Relaxed structures: F-43m CdS(100) on P4/nmm SrTiN2(001)

4 cells of CdS(100) on 5 of SrTiN2(001), with [01-1] along [120]; the film is strained by +4.6% and +4.6% in the plane and −7.9% along its normal. The learned potential PET-MAD placed the film on the substrate, for up to three pairs of terminations. DFT then relaxed up to 6 Å on each side of the interface, with the rest of the substrate held and the rest of the film rigid, and the same atoms of each slab alone.

The interface (32 Cd, 60 N, 32 S, 30 Sr and 30 Ti atoms), relaxed in r2SCAN+rVV10:
184
Lattice="3.877 7.7541 0 -7.7541 3.877 0 0 0 56" pbc="T T F"
Sr -3.87 1.942 6.697
Sr 0.007 1.942 6.697
Sr -3.87 5.819 6.697
Sr 0.007 5.819 6.697
Sr -3.87 9.696 6.697
N -5.812 3.877 6.854
N -1.935 3.877 6.854
N -5.812 7.754 6.854
N -1.935 7.754 6.854
N 1.942 7.754 6.854
Ti -5.814 3.88 8.669
Ti -1.937 3.88 8.669
Ti 1.94 3.88 8.669
Ti -1.937 7.757 8.669
Ti 1.941 7.757 8.669
N -0.002 0.002 9.329
N -1.942 1.941 9.331
N -3.879 3.879 9.329
N -0.002 3.879 9.329
N -5.819 5.818 9.331
N -1.942 5.818 9.331
N 1.935 5.818 9.331
N -3.879 7.756 9.329
N -0.002 7.756 9.329
N -1.942 9.695 9.331
Ti -3.877 1.94 9.987
Ti 0 1.94 9.987
Ti -3.877 5.817 9.987
Ti 0 5.817 9.987
Ti -3.877 9.694 9.987
N -3.877 1.939 11.815
N 0 1.938 11.815
N -3.877 5.816 11.815
N 0 5.816 11.815
N -3.877 9.693 11.815
Sr -5.816 3.877 11.921
Sr -1.939 3.877 11.921
Sr 1.939 3.877 11.921
Sr -1.939 7.754 11.921
Sr 1.938 7.754 11.921
Sr -3.877 1.939 14.411
Sr 0 1.938 14.411
Sr -3.877 5.816 14.411
Sr 0 5.816 14.411
Sr -3.877 9.693 14.411
N -5.816 3.877 14.518
N -1.939 3.877 14.518
N 1.939 3.877 14.518
N -1.939 7.754 14.518
N 1.938 7.754 14.518
Ti -5.816 3.877 16.346
Ti -1.939 3.877 16.346
Ti 1.939 3.877 16.346
Ti -1.939 7.754 16.346
Ti 1.938 7.754 16.346
N 0 0 17.012
N -1.939 1.938 17.012
N -3.877 3.877 17.012
N 0 3.877 17.012
N -5.816 5.816 17.012
N -1.939 5.816 17.012
N 1.939 5.816 17.012
N -3.877 7.754 17.012
N 0 7.754 17.012
N -1.939 9.693 17.012
Ti -3.877 1.939 17.679
Ti 0 1.938 17.679
Ti -3.877 5.816 17.679
Ti 0 5.816 17.679
Ti -3.877 9.693 17.679
N -3.877 1.939 19.507
N 0 1.938 19.507
N -3.877 5.816 19.507
N 0 5.816 19.507
N -3.877 9.693 19.507
Sr -5.816 3.877 19.614
Sr -1.939 3.877 19.614
Sr 1.939 3.877 19.614
Sr -1.939 7.754 19.614
Sr 1.938 7.754 19.614
Sr -3.877 1.939 22.104
Sr 0 1.938 22.104
Sr -3.877 5.816 22.104
Sr 0 5.816 22.104
Sr -3.877 9.693 22.104
N -5.816 3.877 22.21
N -1.939 3.877 22.21
N 1.939 3.877 22.21
N -1.939 7.754 22.21
N 1.938 7.754 22.21
Ti -5.816 3.878 24.038
Ti -1.934 3.869 24.037
Ti 1.932 3.873 24.027
Ti -1.932 7.759 24.027
Ti 1.934 7.763 24.037
N -1.925 5.811 24.631
N 1.925 5.821 24.63
N -3.877 7.755 24.64
N -0.007 0.03 24.681
N -3.87 3.849 24.68
N -0.002 3.844 24.726
N -5.838 5.809 24.706
N 0.002 7.79 24.724
N -1.917 9.7 24.706
N -1.938 1.94 24.766
Ti -3.874 5.809 25.3
Ti 0 5.817 25.341
Ti -3.88 9.701 25.301
Ti -3.873 1.946 25.412
Ti -0.005 1.934 25.413
N -3.817 5.848 27.074
N 0.001 5.818 27.129
N -3.938 9.66 27.076
N 0.014 1.895 27.283
N -3.892 1.986 27.281
Sr -2.07 7.721 27.348
Sr -5.687 7.791 27.345
Sr -1.939 4.026 27.394
Sr 1.94 7.609 27.399
Sr -5.815 3.881 27.474
Cd 0.193 2.272 29.431
Cd -0.197 9.377 29.431
S -5.157 5.892 30.117
S -2.595 9.661 30.118
S -1.362 3.958 30.354
S 1.369 7.707 30.359
Cd 0.002 5.831 31.541
Cd -3.875 7.775 31.482
Cd -5.812 3.899 31.584
Cd -1.937 1.96 31.887
S 1.959 4.859 32.91
S -1.952 6.812 32.908
S 0.06 0.965 33.031
S -3.933 2.955 33.031
Cd 0.971 2.929 34.319
Cd -2.906 4.867 34.319
Cd 2.91 6.806 34.319
Cd -0.967 8.744 34.319
S -0.967 3.898 35.669
S -4.844 5.837 35.669
S 0.971 7.775 35.669
S -2.906 9.713 35.669
Cd -1.936 1.959 37.019
Cd -5.813 3.898 37.019
Cd 0.002 5.837 37.019
Cd -3.875 7.775 37.019
S 0.002 0.99 38.368
S -3.875 2.929 38.368
S 1.941 4.867 38.368
S -1.936 6.806 38.368
Cd 0.971 2.929 39.718
Cd -2.906 4.867 39.718
Cd 2.91 6.806 39.718
Cd -0.967 8.744 39.718
S -0.967 3.898 41.068
S -4.844 5.837 41.068
S 0.971 7.775 41.068
S -2.906 9.713 41.068
Cd -1.936 1.959 42.417
Cd -5.813 3.898 42.417
Cd 0.002 5.837 42.417
Cd -3.875 7.775 42.417
S 0.002 0.99 43.767
S -3.875 2.929 43.767
S 1.941 4.867 43.767
S -1.936 6.806 43.767
Cd 0.971 2.929 45.117
Cd -2.906 4.867 45.117
Cd 2.91 6.806 45.117
Cd -0.967 8.744 45.117
S -0.976 3.909 46.457
S -4.831 5.835 46.456
S 0.984 7.774 46.456
S -2.914 9.725 46.457
Cd -1.941 1.967 47.838
Cd -5.812 3.905 47.841
Cd 0.003 5.843 47.841
Cd -3.88 7.783 47.838
S 0.078 1.156 49.21
S -3.948 2.793 49.218
S 1.868 4.731 49.218
S -1.86 6.971 49.21
Cd -2.902 4.883 49.343
Cd 2.914 6.821 49.343

The strained slab of F-43m CdS(100) alone (32 Cd and 32 S atoms), relaxed in r2SCAN+rVV10:
64
Lattice="3.877 7.7541 0 -7.7541 3.877 0 0 0 33.6" pbc="T T F"
Cd 0.964 2.931 7.173
Cd -0.973 8.748 7.174
S -1.121 3.98 7.306
S -4.7 5.768 7.304
S 1.119 7.706 7.302
S -3.058 9.795 7.305
Cd -1.942 1.965 8.68
Cd -5.819 3.904 8.683
Cd 0 5.842 8.681
Cd -3.879 7.779 8.679
S 0.004 1.01 10.065
S -3.884 2.927 10.065
S 1.934 4.863 10.064
S -1.934 6.825 10.064
Cd 0.969 2.936 11.404
Cd -2.908 4.875 11.404
Cd 2.908 6.813 11.404
Cd -0.969 8.752 11.404
S -0.969 3.905 12.753
S -4.846 5.844 12.753
S 0.969 7.783 12.753
S -2.908 9.721 12.753
Cd -1.939 1.967 14.103
Cd -5.816 3.905 14.103
Cd 0 5.844 14.103
Cd -3.877 7.783 14.103
S 0 0.998 15.453
S -3.877 2.936 15.453
S 1.939 4.875 15.453
S -1.939 6.813 15.453
Cd 0.969 2.936 16.802
Cd -2.908 4.875 16.802
Cd 2.908 6.813 16.802
Cd -0.969 8.752 16.802
S -0.969 3.905 18.152
S -4.846 5.844 18.152
S 0.969 7.783 18.152
S -2.908 9.721 18.152
Cd -1.939 1.967 19.502
Cd -5.816 3.905 19.502
Cd 0 5.844 19.502
Cd -3.877 7.783 19.502
S 0 0.998 20.851
S -3.877 2.936 20.851
S 1.939 4.875 20.851
S -1.939 6.813 20.851
Cd 0.969 2.936 22.201
Cd -2.908 4.875 22.201
Cd 2.908 6.813 22.201
Cd -0.969 8.752 22.201
S -0.978 3.917 23.541
S -4.834 5.843 23.541
S 0.982 7.781 23.541
S -2.917 9.732 23.541
Cd -1.943 1.975 24.922
Cd -5.815 3.912 24.926
Cd 0.001 5.851 24.926
Cd -3.882 7.79 24.922
S 0.076 1.163 26.294
S -3.95 2.8 26.303
S 1.866 4.739 26.303
S -1.862 6.979 26.294
Cd -2.904 4.89 26.427
Cd 2.912 6.829 26.427

The interface (32 Cd, 60 N, 32 S, 30 Sr and 30 Ti atoms), relaxed in r2SCAN+rVV10:
184
Lattice="3.877 7.7541 0 -7.7541 3.877 0 0 0 60.48" pbc="T T F"
Sr -3.87 1.942 7.521
Sr 0.007 1.942 7.521
Sr -3.87 5.819 7.521
Sr 0.007 5.819 7.521
Sr -3.87 9.696 7.521
N -5.812 3.877 7.678
N -1.935 3.877 7.678
N -5.812 7.754 7.678
N -1.935 7.754 7.678
N 1.942 7.754 7.678
Ti -5.814 3.88 9.493
Ti -1.937 3.88 9.493
Ti 1.94 3.88 9.493
Ti -1.937 7.757 9.493
Ti 1.941 7.757 9.493
N -0.002 0.002 10.153
N -1.942 1.941 10.155
N -3.879 3.879 10.153
N -0.002 3.879 10.153
N -5.819 5.818 10.155
N -1.942 5.818 10.155
N 1.935 5.818 10.155
N -3.879 7.756 10.153
N -0.002 7.756 10.153
N -1.942 9.695 10.155
Ti -3.877 1.94 10.811
Ti 0 1.94 10.811
Ti -3.877 5.817 10.811
Ti 0 5.817 10.811
Ti -3.877 9.694 10.811
N -3.877 1.939 12.639
N 0 1.938 12.639
N -3.877 5.816 12.639
N 0 5.816 12.639
N -3.877 9.693 12.639
Sr -5.816 3.877 12.746
Sr -1.939 3.877 12.746
Sr 1.939 3.877 12.746
Sr -1.939 7.754 12.746
Sr 1.938 7.754 12.746
Sr -3.877 1.939 15.236
Sr 0 1.938 15.236
Sr -3.877 5.816 15.236
Sr 0 5.816 15.236
Sr -3.877 9.693 15.236
N -5.816 3.877 15.342
N -1.939 3.877 15.342
N 1.939 3.877 15.342
N -1.939 7.754 15.342
N 1.938 7.754 15.342
Ti -5.816 3.877 17.17
Ti -1.939 3.877 17.17
Ti 1.939 3.877 17.17
Ti -1.939 7.754 17.17
Ti 1.938 7.754 17.17
N 0 0 17.837
N -1.939 1.938 17.837
N -3.877 3.877 17.837
N 0 3.877 17.837
N -5.816 5.816 17.837
N -1.939 5.816 17.837
N 1.939 5.816 17.837
N -3.877 7.754 17.837
N 0 7.754 17.837
N -1.939 9.693 17.837
Ti -3.877 1.939 18.503
Ti 0 1.938 18.503
Ti -3.877 5.816 18.503
Ti 0 5.816 18.503
Ti -3.877 9.693 18.503
N -3.877 1.939 20.331
N 0 1.938 20.331
N -3.877 5.816 20.331
N 0 5.816 20.331
N -3.877 9.693 20.331
Sr -5.816 3.877 20.438
Sr -1.939 3.877 20.438
Sr 1.939 3.877 20.438
Sr -1.939 7.754 20.438
Sr 1.938 7.754 20.438
Sr -3.877 1.939 22.928
Sr 0 1.938 22.928
Sr -3.877 5.816 22.928
Sr 0 5.816 22.928
Sr -3.877 9.693 22.928
N -5.816 3.877 23.034
N -1.939 3.877 23.034
N 1.939 3.877 23.034
N -1.939 7.754 23.034
N 1.938 7.754 23.034
Ti -5.818 3.873 24.864
Ti -1.939 3.877 24.864
Ti 1.938 3.877 24.852
Ti -1.938 7.754 24.864
Ti 1.941 7.757 24.864
N 0 0 25.526
N -1.942 1.942 25.513
N -3.88 3.867 25.5
N 0.002 3.881 25.494
N -5.822 5.815 25.484
N -1.939 5.815 25.521
N 1.944 5.816 25.484
N -3.88 7.749 25.493
N 0.003 7.763 25.499
N -1.936 9.689 25.512
Ti -0.003 1.948 26.18
Ti -3.891 5.804 26.171
Ti 0.013 5.827 26.17
Ti -3.874 9.681 26.18
Ti -0.001 9.692 26.21
N -3.877 1.938 28.024
N 0.006 1.998 27.979
N -3.932 5.804 27.966
N 0.053 5.828 27.965
N -3.884 9.631 27.978
Sr 1.937 3.877 28.161
Sr -5.851 3.859 28.278
Sr -1.917 3.926 28.26
Sr -1.963 7.696 28.265
Sr 1.971 7.769 28.277
S 3.872 7.744 30.81
S -1.914 5.793 30.867
Cd 0.593 1.604 32.515
Cd -4.504 10.015 32.516
Cd -2.866 4.378 32.586
Cd -1.04 7.245 32.597
S -1.097 2.963 33.798
S -5 4.893 33.797
S 1.095 6.719 33.804
S -2.815 8.649 33.797
Cd 0.011 4.827 35.201
Cd -3.916 6.78 35.201
Cd 1.911 8.729 35.203
Cd -1.936 10.638 35.202
S 1.926 3.867 36.54
S -1.951 5.806 36.54
S 3.864 7.745 36.54
S -0.013 9.683 36.54
Cd 0.957 1.929 37.89
Cd -2.92 3.867 37.89
Cd 2.895 5.806 37.89
Cd -0.982 7.745 37.89
S -0.982 2.898 39.239
S -4.859 4.837 39.239
S 0.957 6.775 39.239
S -2.92 8.714 39.239
Cd -0.013 4.837 40.589
Cd -3.89 6.775 40.589
Cd 1.926 8.714 40.589
Cd -1.951 10.652 40.589
S 1.926 3.867 41.939
S -1.951 5.806 41.939
S 3.864 7.745 41.939
S -0.013 9.683 41.939
Cd 0.957 1.929 43.288
Cd -2.92 3.867 43.288
Cd 2.895 5.806 43.288
Cd -0.982 7.745 43.288
S -0.982 2.898 44.638
S -4.859 4.837 44.638
S 0.957 6.775 44.638
S -2.92 8.714 44.638
Cd -0.013 4.837 45.987
Cd -3.89 6.775 45.987
Cd 1.926 8.714 45.987
Cd -1.951 10.652 45.987
S 1.926 3.867 47.337
S -1.951 5.806 47.337
S 3.864 7.745 47.337
S -0.013 9.683 47.337
Cd 0.943 1.906 48.68
Cd -2.913 3.891 48.672
Cd 2.903 5.83 48.672
Cd -0.995 7.722 48.68
S -0.985 2.905 50.038
S -4.854 4.846 50.04
S 0.962 6.784 50.04
S -2.923 8.721 50.038
Cd -2.41 1.208 51.31
Cd -5.364 2.683 51.302
Cd 0.451 4.621 51.302
Cd -4.348 7.023 51.31
S 1.894 3.823 53.024
S -0.045 9.639 53.024

The strained slab of F-43m CdS(100) alone (32 Cd and 32 S atoms), relaxed in r2SCAN+rVV10:
64
Lattice="3.877 7.7541 0 -7.7541 3.877 0 0 0 35.84" pbc="T T F"
S -1.966 5.807 6.836
S 3.847 7.746 6.837
Cd 0.731 1.461 8.553
Cd -2.692 4.321 8.552
Cd 3.123 6.258 8.55
Cd -1.21 7.277 8.553
S -0.982 2.893 9.817
S -4.861 4.832 9.824
S 0.954 6.769 9.821
S -2.922 8.711 9.819
Cd 0.006 4.816 11.182
Cd -3.913 6.783 11.183
Cd 1.902 8.721 11.182
Cd -1.932 10.633 11.183
S 1.925 3.866 12.519
S -1.952 5.805 12.519
S 3.864 7.743 12.519
S -0.013 9.682 12.519
Cd 0.956 1.927 13.869
Cd -2.921 3.866 13.869
Cd 2.895 5.805 13.869
Cd -0.982 7.743 13.869
S -0.982 2.897 15.219
S -4.859 4.835 15.219
S 0.956 6.774 15.219
S -2.921 8.712 15.219
Cd -0.013 4.835 16.568
Cd -3.89 6.774 16.568
Cd 1.925 8.712 16.568
Cd -1.952 10.651 16.568
S 1.925 3.866 17.918
S -1.952 5.805 17.918
S 3.864 7.743 17.918
S -0.013 9.682 17.918
Cd 0.956 1.927 19.268
Cd -2.921 3.866 19.268
Cd 2.895 5.805 19.268
Cd -0.982 7.743 19.268
S -0.982 2.897 20.617
S -4.859 4.835 20.617
S 0.956 6.774 20.617
S -2.921 8.712 20.617
Cd -0.013 4.835 21.967
Cd -3.89 6.774 21.967
Cd 1.925 8.712 21.967
Cd -1.952 10.651 21.967
S 1.925 3.866 23.317
S -1.952 5.805 23.317
S 3.864 7.743 23.317
S -0.013 9.682 23.317
Cd 0.943 1.905 24.66
Cd -2.913 3.89 24.651
Cd 2.902 5.828 24.651
Cd -0.996 7.72 24.66
S -0.985 2.904 26.017
S -4.854 4.844 26.019
S 0.961 6.783 26.019
S -2.924 8.72 26.017
Cd -2.41 1.206 27.29
Cd 0.451 4.62 27.281
Cd -4.349 7.022 27.29
Cd -1.488 10.435 27.281
S 1.894 3.822 29.004
S -0.045 9.637 29.004
